Relaxed point defects in GaAlP12N22 (Pm)

Each is one defect in a periodic cell, named by the atoms that it adds and removes. Nearby atoms may have rearranged, and its site needn't be the most stable one. Unless it was free, the lattice is the bulk crystal's, which may come from another functional.

One interstitial H atom (Al2Ga2HN44P24, charge +1), loosely relaxed in r2SCAN+rVV10:
73
Lattice="4.9224 -8.1337 -0.0182 -4.9224 -8.1337 0.0182 -3.6548 0 -8.8347" pbc="T T T"
Ga -3.645 -12.207 -8.793
Ga -3.62 -4.073 -8.79
N -4.461 -13.671 -7.638
N -4.46 -10.743 -7.638
N -6.915 -9.574 -7.609
N -1.994 -9.572 -7.628
N -6.916 -6.708 -7.61
N -1.992 -6.706 -7.628
N -4.47 -5.536 -7.641
N -4.47 -2.61 -7.641
N -1.772 -12.207 -7.392
N -1.771 -4.073 -7.447
N -4.228 -8.135 -7.287
N 0.694 -8.144 -7.305
P -3.506 -14.853 -6.998
P -5.966 -10.797 -7.026
P -1.048 -10.787 -7.034
P -3.506 -9.561 -6.998
P -3.504 -6.713 -7.01
P -5.97 -5.494 -7.016
P -1.044 -5.482 -7.044
P -3.504 -1.433 -7.009
N -3.27 -14.367 -5.452
N -3.27 -10.044 -5.451
N -3.264 -6.177 -5.468
N -0.805 -5.761 -5.451
N -3.264 -1.969 -5.468
N -5.728 -10.518 -5.434
N -0.811 -10.457 -5.432
N -5.732 -5.825 -5.414
N 2.89 -8.185 -4.598
N -2.03 -8.096 -4.581
P -1.846 -14.8 -4.428
P -1.846 -9.614 -4.428
P -1.81 -6.577 -4.425
P -1.811 -1.569 -4.425
P -4.283 -10.721 -4.33
P 0.631 -10.641 -4.34
P -4.291 -5.64 -4.322
P 0.639 -5.558 -4.348
H -0.798 -12.208 -3.968
N 0.438 -4.073 -3.985
N 0.228 -12.208 -3.947
N -5.248 -9.746 -3.358
N -0.312 -9.69 -3.363
N -0.326 -6.533 -3.377
N -2.784 -5.702 -3.367
N -2.785 -2.445 -3.367
N -2.762 -13.941 -3.341
N -2.762 -10.473 -3.341
N -5.235 -6.592 -3.345
P -2.595 -10.794 -1.75
P 2.32 -10.812 -1.766
P -0.146 -6.74 -1.763
P 2.327 -5.487 -1.768
P -0.146 -1.406 -1.762
P -0.141 -14.899 -1.74
P -0.141 -9.516 -1.739
P -2.602 -5.469 -1.748
N -1.879 -12.207 -1.37
N -4.322 -8.154 -1.276
N 0.6 -8.127 -1.295
N -1.888 -4.074 -1.33
N 0.796 -13.666 -1.19
N 0.796 -10.749 -1.189
N 3.243 -9.567 -1.2
N -1.679 -6.714 -1.182
N 3.258 -6.717 -1.167
N 0.802 -5.526 -1.19
N 0.802 -2.621 -1.19
N -1.664 -9.565 -1.148
Al -2.574 -8.141 -0.017
Al 2.349 -8.139 -0.035

One interstitial H atom (Al2Ga2HN44P24, charge -1), loosely relaxed in r2SCAN+rVV10:
73
Lattice="4.9224 -8.1337 -0.0182 -4.9224 -8.1337 0.0182 -3.6548 0 -8.8347" pbc="T T T"
N -4.469 -10.755 -7.662
N -4.471 -5.517 -7.662
N -4.443 -13.642 -7.598
N -6.908 -9.581 -7.622
N -1.996 -9.571 -7.642
N -6.908 -6.694 -7.623
N -1.995 -6.701 -7.642
N -4.445 -2.632 -7.597
N -1.773 -12.188 -7.495
N 0.681 -8.138 -7.485
N -1.771 -4.086 -7.496
N -4.231 -8.136 -7.387
P -1.05 -5.478 -7.051
P -3.508 -14.877 -7.046
P -5.978 -10.819 -7.049
P -1.052 -10.795 -7.05
P -3.519 -9.557 -7.039
P -3.519 -6.714 -7.041
P -5.98 -5.456 -7.049
P -3.508 -1.399 -7.046
N -0.878 -13.755 -5.452
N -3.327 -9.975 -5.475
N 1.607 -9.777 -5.465
N 1.608 -6.501 -5.466
N -3.326 -6.292 -5.478
N -0.878 -2.522 -5.453
N -0.847 -10.549 -5.446
N -0.845 -5.724 -5.446
N -6.361 -8.139 -4.78
N -1.796 -8.135 -4.818
P -1.753 -14.789 -4.468
P -1.845 -9.636 -4.471
P -1.844 -6.635 -4.472
P -1.754 -1.49 -4.468
P -4.272 -10.775 -4.369
P 0.655 -10.593 -4.384
P 0.658 -5.68 -4.386
P -4.274 -5.498 -4.369
N -4.126 -12.292 -4.193
N -4.139 -3.981 -4.184
N -0.361 -14.463 -3.382
N -2.819 -10.355 -3.356
N -0.371 -9.745 -3.384
N -0.37 -6.526 -3.386
N -2.818 -5.916 -3.357
N -0.363 -1.817 -3.38
N 2.106 -10.217 -3.347
N 2.108 -6.059 -3.347
H -5.87 -8.14 -2.474
P -0.184 -15.003 -1.829
P -2.638 -10.773 -1.787
P 2.329 -10.751 -1.799
P -0.156 -9.528 -1.777
P -0.155 -6.746 -1.779
P -2.635 -5.501 -1.788
P 2.329 -5.522 -1.8
P -0.188 -1.267 -1.831
N -1.909 -12.203 -1.484
N -1.907 -4.07 -1.481
N 0.589 -8.137 -1.334
N 0.778 -13.691 -1.225
N 0.795 -10.751 -1.23
N -1.664 -9.579 -1.163
N -4.173 -8.136 -1.248
N -1.663 -6.696 -1.164
N 0.795 -5.523 -1.231
N 0.776 -2.582 -1.223
N 3.264 -9.616 -1.08
N 3.266 -6.657 -1.081
Ga 0.013 -4.037 -0.055
Ga 0.024 -12.237 -0.047
Al -2.55 -8.137 -0.049
Al 2.419 -8.136 -0.01

One interstitial H atom (Al2Ga2HN44P24, atomic moments summing to 0.8 μB), loosely relaxed in r2SCAN+rVV10:
73
Lattice="4.9224 -8.1337 -0.0182 -4.9224 -8.1337 0.0182 -3.6548 0 -8.8347" pbc="T T T"
Al -1.224 -8.137 -8.827
N -4.46 -10.755 -7.663
N -4.461 -5.518 -7.664
N -4.441 -13.643 -7.612
N -6.904 -9.58 -7.625
N -1.984 -9.573 -7.642
N -6.904 -6.694 -7.626
N -1.984 -6.7 -7.642
N -4.442 -2.632 -7.612
N -1.769 -12.194 -7.493
N 0.686 -8.138 -7.457
N -1.767 -4.081 -7.493
N -4.229 -8.136 -7.395
P -3.502 -14.867 -7.051
P -5.97 -10.815 -7.055
P -1.045 -10.801 -7.057
P -3.511 -9.554 -7.051
P -3.51 -6.718 -7.052
P -5.97 -5.46 -7.055
P -1.045 -5.473 -7.057
P -3.502 -1.409 -7.051
N -0.856 -13.775 -5.456
N -3.31 -9.966 -5.483
N 1.617 -9.836 -5.468
N 1.619 -6.437 -5.47
N -3.309 -6.305 -5.484
N -0.856 -2.5 -5.456
N -0.839 -10.565 -5.447
N -0.837 -5.709 -5.447
N -6.488 -8.137 -4.807
N -1.762 -8.137 -4.82
P -1.777 -14.755 -4.472
P -1.827 -9.64 -4.474
P -1.827 -6.634 -4.474
P -1.778 -1.52 -4.473
P -4.265 -10.737 -4.376
P 0.641 -10.625 -4.379
P 0.642 -5.649 -4.38
P -4.266 -5.535 -4.376
N 0.718 -12.15 -4.134
N 0.721 -4.123 -4.135
N -2.815 -10.354 -3.364
N 2.116 -10.276 -3.352
N -5.269 -9.849 -3.388
N -0.363 -9.754 -3.384
N -0.362 -6.521 -3.386
N -5.268 -6.424 -3.389
N 2.117 -5.998 -3.353
N -2.814 -5.921 -3.364
H -5.908 -8.138 -2.43
P -0.179 -14.996 -1.814
P -2.637 -10.769 -1.79
P 2.324 -10.768 -1.79
P -0.156 -9.527 -1.774
P -0.155 -6.748 -1.776
P -2.634 -5.505 -1.791
P 2.325 -5.504 -1.791
P -0.182 -1.273 -1.815
N -1.91 -12.194 -1.474
N -1.908 -4.078 -1.472
N 0.591 -8.137 -1.343
N 0.77 -13.686 -1.241
N 0.793 -10.751 -1.225
N -1.668 -9.574 -1.168
N -4.185 -8.135 -1.239
N -1.667 -6.7 -1.168
N 0.793 -5.525 -1.227
N 0.767 -2.585 -1.241
N 3.262 -9.619 -1.09
N 3.263 -6.654 -1.092
Ga 0.014 -4.043 -0.056
Ga 0.026 -12.231 -0.045
Al -2.54 -8.137 -0.044
